Tetragonal Ba4H4IBr3 from first principles

Ba4H4IBr3 was built from BaHAt (P4/nmm; itself a constructed crystal) by replacing 25% of the At by Cl in an ordered pattern, then replacing Cl by I, then replacing At by Br.

How was it computed?
r2SCAN: meta-GGA DFT (our DFT code), gave the structure
HSE06: hybrid DFT (VASP), at the r2SCAN geometry
PBEsol: plane-wave DFT (our DFT code), relaxed for itself

Computing times, on virtual CPUs of a shared AMD EPYC server
Method | k-points | One run
r2SCAN (our DFT code) | 4×4×4 | 64 s on 1 CPU
PBEsol (our DFT code) | 4×4×4 | 46 s on 1 CPU
SCAN (VASP) | 4×4×4 | not given
SCAN+rVV10 (VASP) | 4×4×4 | not given
HSE06 (VASP) | 2×2×2 | not given
DD-r2SCANH (VASP) | 2×2×2 | not given
One run is the wall time to compute the 12-atom cell from scratch, at fixed geometry with those k-points, plus any analysis of its bands, orbitals and charges, which differs between methods. One run of DD-r2SCANH (VASP) leaves out the run for its permittivity.

Spin-orbit coupling is left out of the properties listed below, though the crystal holds I. The formation energy's elemental references include the Br2 molecule and the I2 molecule.

Where are the atoms?
The crystal is tetragonal (I4mm). Its primitive cell in POSCAR format:
Ba4H4IBr3
1.0
-4.6037 4.6037 0
-4.6037 -4.6037 0
4.6037 0 7.5145
H Ba I Br
4 4 1 3
Direct
0.0034 0.0034 0.001
0.4976 0.4976 0.001
0.0034 0.4976 0.001
0.4976 0.0034 0.001
0.8393 0.8393 0.1786
0.3502 0.3502 0.2005
0.6579 0.1579 0.8158
0.1579 0.6579 0.8158
0.0724 0.0724 0.6449
0.5832 0.5832 0.6664
0.4185 0.9185 0.3369
0.9185 0.4185 0.3369

What does the calculation predict?
Property | r2SCAN | HSE06 | PBEsol
Band gap (eV) | 3.48 | 4.08 | 2.71
Formation energy (eV/atom) | −1.671 | n/a | −1.506
Volume per atom (Å³) | 26.54 | n/a | 25.05
Mean static permittivity | 9.5 | n/a | 9.8
Bulk modulus (GPa) | n/a | n/a | 32

In r2SCAN the gap is direct; the valence edge is mainly H s and Br p; the conduction edge is mainly Ba d. The hybrid DD-r2SCANH in the program VASP disagrees on the band gap, giving 5.12 eV.

What is known of its stability?
At 0 K, r2SCAN finds no imaginary vibration at the zone centre.